Relaxed structures from a DFT study of the reaction O-H* + HfI4 → O-HfI3* + HI (first ligand exchange) on hydroxylated monoclinic HfO2(-111), with 2.3 terminal OH and 2.3 bridging OH per nm²

They can include metastable forms and reference structures, such as a clean host or a free molecule. Learned potentials proposed many of the starting structures, and made any amorphous part.

A slab (H12Hf37I4O78), relaxed in r2SCAN+rVV10 with the first 45 atoms held:
131
Lattice="11.8704 0 0 -4.9449 11.0328 0 0 0 27.5" pbc="T T F"
H 5.751 0.775 6.004
H 0.148 4.439 6
H 6.411 8.122 6.001
O 6.536 0.742 6.556
O 0.933 4.409 6.553
O 7.196 8.091 6.554
H 7.313 2.317 6.789
H 1.708 5.995 6.787
H -3.897 9.674 6.787
O 7.827 3.063 7.194
O 2.221 6.74 7.193
O -3.384 10.418 7.194
O 10.59 0.437 7.717
O 4.985 4.115 7.717
O -0.62 7.793 7.717
O 4.18 0.523 7.891
O -1.425 4.201 7.891
O 4.84 7.878 7.891
O 1.743 1.992 8.309
Hf 9.5 2.307 8.263
O 8.008 5.67 8.308
Hf 3.895 5.984 8.263
O 2.403 9.348 8.307
Hf -1.71 9.662 8.263
Hf 6.26 0.164 8.485
O 8.253 0.694 8.528
Hf 3.756 2.563 8.468
Hf 0.655 3.841 8.484
O 2.648 4.372 8.528
Hf -1.849 6.241 8.467
Hf 6.92 7.519 8.484
O -2.957 8.05 8.527
Hf 4.416 9.918 8.467
Hf 0.508 0.409 8.787
Hf 6.774 4.087 8.787
Hf 1.168 7.764 8.787
O 5.817 2.115 9.188
O 0.213 5.793 9.187
O 6.478 9.47 9.187
O -0.555 2.245 9.378
O 5.71 5.923 9.378
O 0.105 9.6 9.378
O 8.502 3.201 9.728
O 2.897 6.879 9.728
O -2.708 10.556 9.728
O 3.698 2.772 10.43
O -1.902 6.445 10.436
O 4.364 10.116 10.437
O 6.614 0.138 10.791
O 1.007 3.836 10.783
O 7.278 7.522 10.811
O 0.208 0.293 10.943
O 6.463 3.978 10.939
O 0.86 7.656 10.944
Hf 5.495 1.982 11.292
Hf -0.112 5.656 11.306
Hf 6.141 9.336 11.292
Hf -0.269 2.282 11.538
O 4.227 0.415 11.592
O -1.386 4.086 11.6
Hf 5.992 5.965 11.569
O 4.882 7.769 11.608
Hf 0.387 9.632 11.582
O 9.631 1.662 11.672
Hf 8.511 3.471 11.743
O 4.026 5.366 11.686
O -1.597 9.039 11.686
Hf -2.677 10.879 11.737
Hf 2.903 7.173 11.756
Hf 8.355 0.111 11.991
Hf 2.756 3.808 11.978
Hf -2.823 7.452 11.985
O 1.771 1.814 12.328
O 8.033 5.454 12.328
O 2.427 9.145 12.356
O 7.228 1.938 12.491
O 1.632 5.639 12.502
O -3.963 9.323 12.545
O 4.545 3.001 12.841
O -1.062 6.659 12.872
O 5.21 10.319 12.866
O -0.273 2.568 13.559
O 5.998 6.258 13.614
O 0.351 9.882 13.611
O 8.799 3.472 13.888
O -2.368 10.936 13.899
O 3.217 7.193 13.95
O 2.421 3.68 14.065
O -3.206 7.313 14.071
O 3.085 11.026 14.073
Hf 7.747 5.311 14.435
Hf 1.478 1.717 14.48
Hf 2.105 9.036 14.5
Hf -3.611 9.324 14.624
O 5.581 1.387 14.768
Hf 7.583 1.906 14.823
Hf 4.494 3.225 14.805
O -0.007 5.065 14.785
Hf 1.977 5.604 14.828
Hf 5.154 10.575 14.829
O 0.256 0.109 14.885
Hf -1.137 6.874 14.869
O 6.316 8.74 14.903
Hf -1.263 3.452 15.039
O 6.513 3.762 14.986
O 0.883 7.445 15
Hf 4.973 7.155 15.124
Hf -0.622 10.863 15.15
O -1.687 8.918 15.342
O 9.676 1.554 15.41
O 4.094 5.232 15.382
O 9.505 5.26 15.494
O 3.925 9.04 15.511
O 3.239 1.72 15.568
O 0.422 2.693 16.093
O 6.898 6.364 16.112
O 1.132 10.028 16.078
H 0.938 3.429 16.514
H 1.619 10.754 16.543
O 7.319 1.318 16.738
O 1.748 4.991 16.739
H 8.073 1.342 17.332
H 2.523 5.002 17.309
O -1.059 10.795 17.363
H 3.047 0.141 17.659
H -1.052 9.876 17.681
Hf 7.332 6.752 17.889
I 7.502 9.666 17.903
I -1.67 6.966 18.186
I 4.557 7.209 18.314
I 7.311 4.324 19.117

A slab (H12Hf37I4O78), relaxed in r2SCAN+rVV10 with the first 45 atoms held:
131
Lattice="11.8704 0 0 -4.9449 11.0328 0 0 0 27.5" pbc="T T F"
H 5.751 0.775 6.004
H 0.148 4.439 6
H 6.411 8.122 6.001
O 6.536 0.742 6.556
O 0.933 4.409 6.553
O 7.196 8.091 6.554
H 7.313 2.317 6.789
H 1.708 5.995 6.787
H -3.897 9.674 6.787
O 7.827 3.063 7.194
O 2.221 6.74 7.193
O -3.384 10.418 7.194
O 10.59 0.437 7.717
O 4.985 4.115 7.717
O -0.62 7.793 7.717
O 4.18 0.523 7.891
O -1.425 4.201 7.891
O 4.84 7.878 7.891
O 1.743 1.992 8.309
Hf 9.5 2.307 8.263
O 8.008 5.67 8.308
Hf 3.895 5.984 8.263
O 2.403 9.348 8.307
Hf -1.71 9.662 8.263
Hf 6.26 0.164 8.485
O 8.253 0.694 8.528
Hf 3.756 2.563 8.468
Hf 0.655 3.841 8.484
O 2.648 4.372 8.528
Hf -1.849 6.241 8.467
Hf 6.92 7.519 8.484
O -2.957 8.05 8.527
Hf 4.416 9.918 8.467
Hf 0.508 0.409 8.787
Hf 6.774 4.087 8.787
Hf 1.168 7.764 8.787
O 5.817 2.115 9.188
O 0.213 5.793 9.187
O 6.478 9.47 9.187
O -0.555 2.245 9.378
O 5.71 5.923 9.378
O 0.105 9.6 9.378
O 8.502 3.201 9.728
O 2.897 6.879 9.728
O -2.708 10.556 9.728
O 3.698 2.771 10.429
O -1.901 6.448 10.435
O 4.364 10.12 10.438
O 6.616 0.137 10.792
O 1.006 3.836 10.78
O 7.279 7.524 10.811
O 0.207 0.292 10.944
O 6.464 3.979 10.939
O 0.86 7.657 10.944
Hf 5.498 1.981 11.291
Hf -0.113 5.656 11.306
Hf 6.139 9.337 11.292
Hf -0.269 2.283 11.537
O 4.228 0.414 11.591
O -1.388 4.087 11.595
Hf 5.994 5.966 11.57
O 4.882 7.768 11.606
Hf 0.388 9.632 11.582
O 9.631 1.663 11.679
Hf 8.51 3.472 11.744
O 4.028 5.365 11.687
O -1.596 9.039 11.688
Hf -2.676 10.878 11.736
Hf 2.904 7.171 11.754
Hf 8.354 0.113 11.999
Hf 2.755 3.808 11.974
Hf -2.824 7.452 11.985
O 1.773 1.812 12.325
O 8.033 5.457 12.328
O 2.429 9.143 12.355
O 7.227 1.94 12.492
O 1.632 5.638 12.5
O -3.962 9.323 12.546
O 4.545 2.997 12.836
O -1.062 6.658 12.873
O 5.205 10.313 12.867
O -0.258 2.588 13.554
O 6 6.26 13.616
O 0.356 9.882 13.615
O 8.796 3.484 13.891
O 3.219 7.189 13.947
O -2.36 10.937 13.897
O 2.424 3.682 14.062
O -3.202 7.314 14.074
O 3.07 11.021 14.086
Hf 7.749 5.315 14.439
Hf 1.479 1.719 14.477
Hf 2.116 9.029 14.492
Hf -3.606 9.324 14.625
O 5.581 1.391 14.785
Hf 7.597 1.914 14.835
Hf 4.492 3.228 14.795
O -0.005 5.066 14.786
Hf 1.977 5.604 14.829
Hf 5.158 10.572 14.83
O 0.263 0.107 14.874
Hf -1.134 6.873 14.869
O 6.326 8.733 14.915
Hf -1.262 3.45 15.04
O 6.509 3.765 14.981
O 0.885 7.446 15.001
Hf 4.975 7.153 15.128
Hf -0.62 10.867 15.142
O 9.701 1.536 15.337
O -1.683 8.921 15.348
O 4.095 5.231 15.384
O 9.509 5.262 15.496
O 3.927 9.032 15.507
O 3.238 1.722 15.568
O 0.423 2.69 16.091
O 6.898 6.354 16.126
O 1.146 10.026 16.086
H 0.937 3.424 16.517
H 1.656 10.699 16.577
O 1.749 4.991 16.739
O 7.456 1.525 16.787
H 2.524 5.008 17.309
H 6.807 1.886 17.395
O -1.034 10.802 17.369
H 3.046 0.102 17.653
H -0.997 9.878 17.674
Hf 7.324 6.775 17.898
I 7.515 9.682 17.906
I -1.679 6.958 18.193
I 4.547 7.239 18.303
I 7.273 4.392 19.226

A slab (H12Hf37I4O78), relaxed in r2SCAN+rVV10 with the first 45 atoms held:
131
Lattice="11.8704 0 0 -4.9449 11.0328 0 0 0 27.5" pbc="T T F"
H 5.751 0.775 6.004
H 0.148 4.439 6
H 6.411 8.122 6.001
O 6.536 0.742 6.556
O 0.933 4.409 6.553
O 7.196 8.091 6.554
H 7.313 2.317 6.789
H 1.708 5.995 6.787
H -3.897 9.674 6.787
O 7.827 3.063 7.194
O 2.221 6.74 7.193
O -3.384 10.418 7.194
O 10.59 0.437 7.717
O 4.985 4.115 7.717
O -0.62 7.793 7.717
O 4.18 0.523 7.891
O -1.425 4.201 7.891
O 4.84 7.878 7.891
O 1.743 1.992 8.309
Hf 9.5 2.307 8.263
O 8.008 5.67 8.308
Hf 3.895 5.984 8.263
O 2.403 9.348 8.307
Hf -1.71 9.662 8.263
Hf 6.26 0.164 8.485
O 8.253 0.694 8.528
Hf 3.756 2.563 8.468
Hf 0.655 3.841 8.484
O 2.648 4.372 8.528
Hf -1.849 6.241 8.467
Hf 6.92 7.519 8.484
O -2.957 8.05 8.527
Hf 4.416 9.918 8.467
Hf 0.508 0.409 8.787
Hf 6.774 4.087 8.787
Hf 1.168 7.764 8.787
O 5.817 2.115 9.188
O 0.213 5.793 9.187
O 6.478 9.47 9.187
O -0.555 2.245 9.378
O 5.71 5.923 9.378
O 0.105 9.6 9.378
O 8.502 3.201 9.728
O 2.897 6.879 9.728
O -2.708 10.556 9.728
O 3.695 2.767 10.428
O -1.903 6.451 10.438
O 4.368 10.117 10.436
O 6.613 0.14 10.788
O 1.002 3.833 10.78
O 7.283 7.524 10.814
O 0.208 0.291 10.944
O 6.467 3.979 10.94
O 0.857 7.656 10.943
Hf 5.493 1.979 11.29
Hf -0.117 5.66 11.307
Hf 6.148 9.336 11.296
Hf -0.271 2.28 11.537
O 4.225 0.414 11.594
O -1.388 4.086 11.604
Hf 5.994 5.968 11.568
O 4.885 7.769 11.605
Hf 0.386 9.634 11.581
O 9.628 1.662 11.665
Hf 8.511 3.472 11.742
O 4.028 5.364 11.676
Hf 2.907 7.167 11.748
O -1.595 9.04 11.69
Hf -2.678 10.874 11.745
Hf 8.356 0.111 11.984
Hf 2.752 3.81 11.968
Hf -2.823 7.458 11.999
O 1.766 1.811 12.331
O 8.039 5.458 12.333
O 2.434 9.142 12.334
O 7.225 1.936 12.496
O 1.632 5.638 12.494
O -3.962 9.325 12.558
O 4.544 3.011 12.826
O -1.063 6.659 12.879
O 5.209 10.321 12.864
O -0.29 2.553 13.563
O 6.002 6.259 13.612
O 0.363 9.884 13.612
O 8.788 3.454 13.885
O 3.23 7.18 13.939
O -2.36 10.936 13.919
O 2.415 3.681 14.051
O -3.187 7.331 14.094
O 3.084 11.021 14.068
Hf 7.743 5.306 14.432
Hf 1.473 1.715 14.481
Hf 2.125 9.006 14.461
O 5.571 1.379 14.729
Hf -3.596 9.333 14.666
Hf 7.565 1.899 14.808
Hf 4.486 3.229 14.783
O -0.011 5.057 14.791
Hf 1.978 5.597 14.825
Hf 5.154 10.573 14.825
O 0.246 0.114 14.883
Hf -1.129 6.87 14.882
O 6.319 8.742 14.904
Hf -1.273 3.445 15.041
O 6.508 3.753 14.982
O 0.889 7.428 14.967
Hf 4.984 7.156 15.131
Hf -0.594 10.838 15.18
O 9.628 1.55 15.445
O 4.095 5.226 15.378
O -1.654 8.943 15.392
O 9.501 5.245 15.467
O 3.928 9.035 15.495
O 3.224 1.745 15.567
O 1.174 9.95 16.048
O 0.411 2.69 16.092
O 6.9 6.347 16.107
H 0.924 3.422 16.52
H 1.712 10.606 16.535
O 1.751 4.993 16.737
O 7.184 1.336 16.772
H 2.521 5.025 17.313
O 4.605 0.481 17.367
H 5.511 0.885 17.393
H 7.902 1.437 17.405
H 3.979 1.206 17.495
I -4.154 9.611 17.837
Hf 7.362 6.725 17.883
I -1.668 6.741 18.184
I 4.591 7.303 18.291
I 7.139 4.299 19.136

A slab (H12Hf37I4O78), relaxed in r2SCAN+rVV10 with the first 45 atoms held:
131
Lattice="11.8704 0 0 -4.9449 11.0328 0 0 0 27.5" pbc="T T F"
H 5.751 0.775 6.004
H 0.148 4.439 6
H 6.411 8.122 6.001
O 6.536 0.742 6.556
O 0.933 4.409 6.553
O 7.196 8.091 6.554
H 7.313 2.317 6.789
H 1.708 5.995 6.787
H -3.897 9.674 6.787
O 7.827 3.063 7.194
O 2.221 6.74 7.193
O -3.384 10.418 7.194
O 10.59 0.437 7.717
O 4.985 4.115 7.717
O -0.62 7.793 7.717
O 4.18 0.523 7.891
O -1.425 4.201 7.891
O 4.84 7.878 7.891
O 1.743 1.992 8.309
Hf 9.5 2.307 8.263
O 8.008 5.67 8.308
Hf 3.895 5.984 8.263
O 2.403 9.348 8.307
Hf -1.71 9.662 8.263
Hf 6.26 0.164 8.485
O 8.253 0.694 8.528
Hf 3.756 2.563 8.468
Hf 0.655 3.841 8.484
O 2.648 4.372 8.528
Hf -1.849 6.241 8.467
Hf 6.92 7.519 8.484
O -2.957 8.05 8.527
Hf 4.416 9.918 8.467
Hf 0.508 0.409 8.787
Hf 6.774 4.087 8.787
Hf 1.168 7.764 8.787
O 5.817 2.116 9.188
O 0.213 5.793 9.187
O 6.478 9.47 9.187
O -0.556 2.245 9.378
O 5.71 5.923 9.378
O 0.104 9.6 9.378
O 8.502 3.201 9.728
O 2.897 6.879 9.728
O -2.708 10.556 9.728
O 3.701 2.774 10.447
O -1.899 6.431 10.425
O 4.351 10.109 10.433
O 6.609 0.151 10.795
O 1.014 3.825 10.798
O 7.267 7.513 10.783
O 0.202 0.299 10.94
O 6.469 3.975 10.945
O 0.863 7.647 10.934
Hf 5.488 1.992 11.319
Hf -0.098 5.642 11.293
Hf 6.138 9.332 11.284
Hf 0.39 9.628 11.535
O 4.223 0.419 11.614
Hf -0.273 2.285 11.568
O -1.384 4.092 11.629
Hf 5.99 5.955 11.57
O 4.885 7.762 11.632
O -1.597 9.043 11.649
O 9.619 1.675 11.671
Hf 8.51 3.479 11.748
O 4.025 5.353 11.678
Hf -2.697 10.87 11.738
Hf 2.908 7.16 11.76
Hf -2.839 7.474 11.936
Hf 8.349 0.12 11.988
Hf 2.772 3.788 12.018
O 8.057 5.475 12.31
O 1.758 1.8 12.353
O 2.419 9.132 12.35
O 7.234 1.958 12.521
O 1.644 5.62 12.515
O -3.987 9.312 12.516
O -1.039 6.704 12.813
O 5.208 10.341 12.839
O 4.573 3.01 12.905
O -0.313 2.535 13.594
O 6.002 6.183 13.609
O 0.347 9.866 13.563
O -2.416 10.857 13.87
O 8.722 3.54 13.962
O 3.213 7.184 13.955
O -3.187 7.349 14.026
O 3.038 11.006 14.049
O 2.41 3.624 14.111
Hf 7.78 5.403 14.429
Hf 1.414 1.674 14.498
Hf 2.117 9.032 14.502
O -0.006 5.056 14.727
Hf -3.612 9.293 14.681
O 5.611 1.408 14.776
Hf 1.991 5.573 14.838
Hf -1.073 6.913 14.765
O 6.288 8.707 14.836
Hf 5.147 10.562 14.792
Hf 7.625 1.878 14.878
Hf 4.435 3.152 14.918
O 0.256 0.05 15.014
O 0.914 7.428 15.008
Hf -0.601 10.815 15.031
Hf -1.291 3.499 15.117
Hf 4.963 7.17 15.124
O 9.689 1.499 15.26
O 4.121 5.166 15.31
O -1.623 8.936 15.413
O 3.212 1.58 15.521
O 6.598 3.808 15.47
O -2.314 5.442 15.459
O 3.909 9.069 15.498
O 0.407 2.69 16.088
O 6.795 6.316 16.096
O 1.023 10.01 16.07
H 0.929 3.421 16.524
H 1.589 10.74 16.496
O 7.368 0.985 16.678
O 1.7 4.921 16.715
O -3.871 8.704 16.837
H 7.439 7.903 16.914
H 8.023 1.057 17.378
Hf 6.493 4.892 17.394
H 2.401 4.975 17.374
H -3.078 8.537 17.36
I 9.108 3.499 17.856
I 4.279 6.968 17.992
I 4.634 2.952 18.181
I 7.504 6.197 19.674

A slab (H11Hf37I3O78), relaxed in r2SCAN+rVV10 with the first 45 atoms held:
129
Lattice="11.8704 0 0 -4.9449 11.0328 0 0 0 27.5" pbc="T T F"
H 5.751 0.775 6.004
H 0.148 4.439 6
H 6.411 8.122 6.001
O 6.536 0.742 6.556
O 0.933 4.409 6.553
O 7.196 8.091 6.554
H 7.313 2.317 6.789
H 1.708 5.995 6.787
H -3.897 9.674 6.787
O 7.827 3.063 7.194
O 2.221 6.74 7.193
O -3.384 10.418 7.194
O 10.59 0.437 7.717
O 4.985 4.115 7.717
O -0.62 7.793 7.717
O 4.18 0.523 7.891
O -1.425 4.201 7.891
O 4.84 7.878 7.891
O 1.743 1.992 8.309
Hf 9.5 2.307 8.263
O 8.008 5.67 8.308
Hf 3.895 5.984 8.263
O 2.403 9.348 8.307
Hf -1.71 9.662 8.263
Hf 6.26 0.164 8.485
O 8.253 0.694 8.528
Hf 3.756 2.563 8.468
Hf 0.655 3.841 8.484
O 2.648 4.372 8.528
Hf -1.849 6.241 8.467
Hf 6.92 7.519 8.484
O -2.957 8.05 8.527
Hf 4.416 9.918 8.467
Hf 0.508 0.409 8.787
Hf 6.774 4.087 8.787
Hf 1.168 7.764 8.787
O 5.817 2.115 9.188
O 0.213 5.793 9.187
O 6.478 9.47 9.187
O -0.555 2.245 9.378
O 5.71 5.923 9.378
O 0.105 9.6 9.378
O 8.502 3.201 9.728
O 2.897 6.879 9.728
O -2.708 10.556 9.728
O 3.697 2.747 10.431
O -1.899 6.455 10.436
O 4.359 10.127 10.434
O 6.609 0.149 10.79
O 1.008 3.839 10.787
O 7.281 7.512 10.8
O 0.193 0.291 10.93
O 6.467 3.972 10.941
O 0.865 7.658 10.942
Hf 5.491 1.978 11.307
Hf -0.12 5.655 11.291
Hf 6.154 9.343 11.302
Hf -0.282 2.281 11.525
Hf 6.003 5.955 11.54
O 4.231 0.402 11.632
O -1.389 4.088 11.59
O 4.886 7.774 11.599
Hf 0.394 9.636 11.581
O 9.62 1.679 11.676
O 4.016 5.366 11.667
Hf 2.911 7.194 11.737
O -1.573 9.026 11.698
Hf -2.681 10.837 11.745
Hf 8.506 3.485 11.763
Hf 8.349 0.121 11.993
Hf 2.776 3.799 11.96
Hf -2.847 7.464 12
O 1.745 1.776 12.307
O 8.047 5.459 12.344
O 2.423 9.166 12.344
O 7.22 1.942 12.522
O 1.625 5.65 12.52
O -3.947 9.326 12.517
O 5.186 10.36 12.842
O 4.543 2.986 12.858
O -1.052 6.643 12.864
O 5.996 6.214 13.549
O -0.293 2.574 13.566
O 0.379 9.861 13.645
O 8.822 3.508 13.941
O 3.191 7.231 13.878
O 2.399 3.676 14.005
O -2.341 10.952 13.999
O -3.196 7.31 14.077
O 3.05 11.004 14.103
Hf 1.413 1.673 14.407
Hf 7.744 5.354 14.501
Hf 2.144 9.018 14.505
Hf 1.983 5.602 14.701
O 6.271 8.737 14.675
Hf 7.57 1.911 14.847
Hf 4.498 3.284 14.849
O 0.022 5.024 14.846
Hf -1.112 6.845 14.83
Hf -3.607 9.268 14.823
Hf 5.151 10.555 14.807
O 0.239 0.067 14.931
O 5.466 1.395 14.901
O 6.5 3.768 14.909
Hf 5.025 7.168 15.006
O 0.925 7.402 15.037
Hf -1.267 3.422 15.094
Hf -0.6 10.744 15.184
O 9.679 1.527 15.346
O 4.02 5.308 15.293
O -1.537 8.827 15.34
O -2.341 5.309 15.579
O 3.944 8.998 15.563
O 3.023 1.97 15.703
O 0.458 2.59 16.103
O 6.658 6.363 16.064
O 1.161 9.992 16.13
H 7.176 7.105 16.496
H 1.667 10.65 16.641
O 7.89 8.586 16.685
O 7.444 1.586 16.79
O 1.942 4.77 16.782
H 2.717 5.158 17.223
H 6.692 1.881 17.321
Hf 1.98 2.761 17.35
H -3.329 8.716 17.382
I -1.895 10.989 17.996
I 4.726 3.581 18.112
I 0.649 2.808 19.736

A slab (H11Hf37I3O78), relaxed in r2SCAN+rVV10 with the first 45 atoms held:
129
Lattice="11.8704 0 0 -4.9449 11.0328 0 0 0 27.5" pbc="T T F"
H 5.751 0.775 6.004
H 0.148 4.439 6
H 6.411 8.122 6.001
O 6.536 0.742 6.556
O 0.933 4.409 6.553
O 7.196 8.091 6.554
H 7.313 2.317 6.789
H 1.708 5.995 6.787
H -3.897 9.674 6.787
O 7.827 3.063 7.194
O 2.221 6.74 7.193
O -3.384 10.418 7.194
O 10.59 0.437 7.717
O 4.985 4.115 7.717
O -0.62 7.793 7.717
O 4.18 0.523 7.891
O -1.425 4.201 7.891
O 4.84 7.878 7.891
O 1.743 1.992 8.309
Hf 9.5 2.307 8.263
O 8.008 5.67 8.308
Hf 3.895 5.984 8.263
O 2.403 9.348 8.307
Hf -1.71 9.662 8.263
Hf 6.26 0.164 8.485
O 8.253 0.694 8.528
Hf 3.756 2.563 8.468
Hf 0.655 3.841 8.484
O 2.648 4.372 8.528
Hf -1.849 6.241 8.467
Hf 6.92 7.519 8.484
O -2.957 8.05 8.527
Hf 4.416 9.918 8.467
Hf 0.508 0.409 8.787
Hf 6.774 4.087 8.787
Hf 1.168 7.764 8.787
O 5.817 2.115 9.188
O 0.213 5.793 9.187
O 6.478 9.47 9.187
O -0.555 2.245 9.378
O 5.71 5.923 9.378
O 0.105 9.6 9.378
O 8.502 3.201 9.728
O 2.897 6.879 9.728
O -2.708 10.556 9.728
O 3.698 2.75 10.433
O -1.901 6.452 10.436
O 4.358 10.12 10.433
O 6.607 0.152 10.789
O 1.008 3.84 10.789
O 7.281 7.509 10.8
O 0.193 0.29 10.93
O 6.468 3.971 10.941
O 0.864 7.658 10.942
Hf 5.487 1.98 11.31
Hf -0.119 5.655 11.291
Hf 6.156 9.341 11.301
Hf -0.281 2.28 11.522
Hf 6.002 5.953 11.542
O 4.228 0.404 11.63
O -1.388 4.088 11.595
O 4.887 7.774 11.606
Hf 0.393 9.636 11.582
O 9.617 1.678 11.667
O 4.015 5.368 11.667
Hf 2.91 7.197 11.74
O -1.575 9.025 11.695
Hf -2.682 10.836 11.746
Hf 8.507 3.484 11.762
Hf 8.35 0.118 11.984
Hf 2.778 3.8 11.965
Hf -2.847 7.463 12
O 1.744 1.778 12.306
O 8.047 5.456 12.347
O 2.42 9.168 12.344
O 7.22 1.94 12.527
O 1.626 5.651 12.52
O -3.948 9.323 12.517
O 5.193 10.366 12.837
O 4.547 2.994 12.864
O -1.053 6.646 12.863
O -0.307 2.552 13.565
O 5.994 6.205 13.552
O 0.372 9.866 13.639
O 8.82 3.493 13.938
O 3.185 7.236 13.883
O 2.395 3.673 14.009
O -2.351 10.946 13.995
O -3.199 7.308 14.079
O 3.066 11.009 14.086
Hf 1.413 1.67 14.405
Hf 7.742 5.35 14.503
Hf 2.129 9.026 14.514
Hf 1.981 5.603 14.702
O 6.262 8.741 14.666
Hf 7.554 1.899 14.832
O 0.018 5.026 14.833
Hf -1.116 6.847 14.828
Hf -3.611 9.269 14.82
Hf 5.149 10.555 14.802
O 0.231 0.068 14.937
O 5.474 1.393 14.881
Hf 4.5 3.282 14.864
O 6.511 3.76 14.944
Hf 5.02 7.167 15.005
O 0.919 7.404 15.039
Hf -1.263 3.424 15.087
Hf -0.602 10.747 15.194
O 4.02 5.308 15.285
O -1.542 8.829 15.337
O 9.658 1.548 15.415
O -2.344 5.304 15.578
O 3.942 9.008 15.563
O 3.03 1.955 15.695
O 0.466 2.596 16.092
O 6.657 6.367 16.061
O 1.146 10.004 16.122
H 7.174 7.111 16.491
H 1.632 10.749 16.566
O 7.334 1.279 16.734
O 7.88 8.585 16.681
O 1.932 4.776 16.773
H 2.707 5.154 17.222
H 8.098 1.269 17.316
Hf 1.989 2.762 17.348
H -3.345 8.723 17.382
I -1.93 10.987 17.996
I 4.704 3.583 18.088
I 0.59 2.805 19.703

A slab (H11Hf37I3O78), relaxed in r2SCAN+rVV10 with the first 45 atoms held:
129
Lattice="11.8704 0 0 -4.9449 11.0328 0 0 0 27.5" pbc="T T F"
H 5.751 0.775 6.004
H 0.148 4.439 6
H 6.411 8.122 6.001
O 6.536 0.742 6.556
O 0.933 4.409 6.553
O 7.196 8.091 6.554
H 7.313 2.317 6.789
H 1.708 5.995 6.787
H -3.897 9.674 6.787
O 7.827 3.063 7.194
O 2.221 6.74 7.193
O -3.384 10.418 7.194
O 10.59 0.437 7.717
O 4.985 4.115 7.717
O -0.62 7.793 7.717
O 4.18 0.523 7.891
O -1.425 4.201 7.891
O 4.84 7.878 7.891
O 1.743 1.992 8.309
Hf 9.5 2.307 8.263
O 8.008 5.67 8.308
Hf 3.895 5.984 8.263
O 2.403 9.348 8.307
Hf -1.71 9.662 8.263
Hf 6.26 0.164 8.485
O 8.253 0.694 8.528
Hf 3.756 2.563 8.468
Hf 0.655 3.841 8.484
O 2.648 4.372 8.528
Hf -1.849 6.241 8.467
Hf 6.92 7.519 8.484
O -2.957 8.05 8.527
Hf 4.416 9.918 8.467
Hf 0.508 0.409 8.787
Hf 6.774 4.087 8.787
Hf 1.168 7.764 8.787
O 5.817 2.115 9.188
O 0.213 5.793 9.187
O 6.478 9.47 9.187
O -0.555 2.245 9.378
O 5.71 5.923 9.378
O 0.105 9.6 9.378
O 8.502 3.201 9.728
O 2.897 6.879 9.728
O -2.708 10.556 9.728
O 3.708 2.778 10.427
O -1.913 6.448 10.432
O 4.373 10.143 10.449
O 6.631 0.147 10.803
O 1.006 3.825 10.771
O 7.274 7.522 10.797
O 0.203 0.29 10.947
O 6.474 3.987 10.943
O 0.861 7.658 10.936
Hf 5.506 1.978 11.293
Hf -0.116 5.648 11.287
Hf 6.133 9.346 11.321
Hf -0.269 2.277 11.544
Hf 0.395 9.639 11.536
O 4.221 0.418 11.571
O -1.387 4.091 11.597
Hf 6.001 5.97 11.559
O 4.872 7.766 11.583
O 9.636 1.673 11.716
O 4.034 5.362 11.707
Hf 2.902 7.169 11.747
O -1.596 9.041 11.686
Hf -2.693 10.863 11.737
Hf 8.508 3.505 11.764
Hf 8.384 0.107 12.032
Hf 2.755 3.796 11.968
Hf -2.851 7.464 11.982
O 1.77 1.801 12.329
O 8.022 5.487 12.372
O 2.434 9.143 12.354
O 7.245 1.96 12.504
O 1.623 5.618 12.478
O -3.982 9.304 12.557
O 4.543 2.989 12.832
O -1.066 6.678 12.836
O 5.22 10.261 12.947
O -0.266 2.579 13.56
O 6.031 6.367 13.599
O 0.395 9.94 13.55
O 8.801 3.561 13.926
O 3.161 7.163 13.904
O -2.355 10.914 13.887
O 8.026 0.011 14.108
O 2.416 3.65 14.057
O -3.176 7.367 14.105
Hf 1.472 1.711 14.488
Hf 2.118 9.041 14.484
Hf 7.722 5.402 14.562
O 5.611 1.412 14.722
O -0.015 5.074 14.696
Hf -3.523 9.339 14.71
O 0.265 0.091 14.837
Hf 7.6 1.955 14.803
Hf 4.491 3.204 14.79
Hf 1.96 5.588 14.787
Hf -1.099 6.886 14.795
Hf -1.26 3.489 15.03
O 6.495 3.8 14.976
O 0.896 7.45 14.997
Hf 5.158 10.631 14.97
Hf -0.561 10.867 15.03
Hf 4.901 7.085 15.072
O 4.063 5.21 15.301
O -1.507 8.942 15.316
O 9.672 1.611 15.362
O 6.377 8.751 15.357
O 3.93 8.996 15.394
O 3.269 1.666 15.562
O -2.327 5.361 15.574
O 0.418 2.704 16.069
O 1.089 10.08 16.084
O 6.747 6.405 16.151
H 0.939 3.434 16.504
H 1.613 10.823 16.493
O 7.319 1.346 16.712
O 1.698 4.954 16.686
O -3.482 9.146 16.843
H 8.069 1.261 17.31
H 2.425 5.014 17.315
H -2.618 9.025 17.25
Hf 6.793 7.968 17.366
I 5.632 10.639 18.039
I 4.171 7.08 18.129
I 8.329 6.977 19.411
